Relaxed crystal structures

Hf5NiAl3 (P63/mcm), relaxed in r2SCAN:
{"group": "P6_3/mcm", "cell": {"a": 8.291, "c": 5.697}, "sites": [["Hf", "4d", "1/3", "2/3", 0], ["Hf", "6g", 0.263, 0, 0.25], ["Al", "6g", 0.6112, 0, 0.25], ["Ni", "2b", 0, 0, 0]]}
